Relaxed surfaces of TiS (P-6m2)

Miller indices refer to the conventional cell with roughly a = 3.3 Å, c = 3.2 Å. A slab's termination, or an adsorbate's site, needn't be the most stable one. Unless it was free, the lattice is the bulk crystal's, which may come from another functional.

A (10-11) slab (4 S and 4 Ti atoms), relaxed in RPBE with the first 4 atoms held:
8
Lattice="3.2954 0 0 1.6477 4.3194 0 0 0 21.4837" pbc="T T F"
S 1.648 0.606 6.048
Ti 3.295 2.335 6.588
S 1.648 3.022 8.242
Ti 1.648 0.548 8.599
S 3.295 1.158 10.365
Ti 1.648 3.013 10.819
Ti 3.295 1.156 12.711
S 3.295 3.613 12.749

A (10-11) slab with O added as an adsorbate (1 O, 12 S and 12 Ti atoms), relaxed in RPBE with the first 12 atoms held:
25
Lattice="4.9431 4.3194 0 -4.9431 4.3194 0 0 0 21.4837" pbc="T T F"
S -3.295 4.926 6.048
S 0 4.926 6.048
S 3.295 4.926 6.048
Ti 0 2.335 6.588
Ti -1.648 6.654 6.588
Ti 1.648 6.654 6.588
S -1.648 3.022 8.242
S 1.648 3.022 8.242
S 0 7.341 8.242
Ti -3.295 4.867 8.599
Ti 0 4.867 8.599
Ti 3.295 4.867 8.599
S -1.648 5.466 10.343
S -0.015 1.143 10.401
S 1.663 5.462 10.401
Ti -1.648 3.012 10.824
Ti 1.645 2.991 10.768
Ti 0.003 7.31 10.768
S 3.297 3.377 12.518
S -3.363 3.628 12.696
S 0.064 3.631 12.697
Ti -1.653 5.343 12.695
Ti -0.275 1.136 12.898
Ti 1.93 5.456 12.899
O 3.297 5.73 14.135
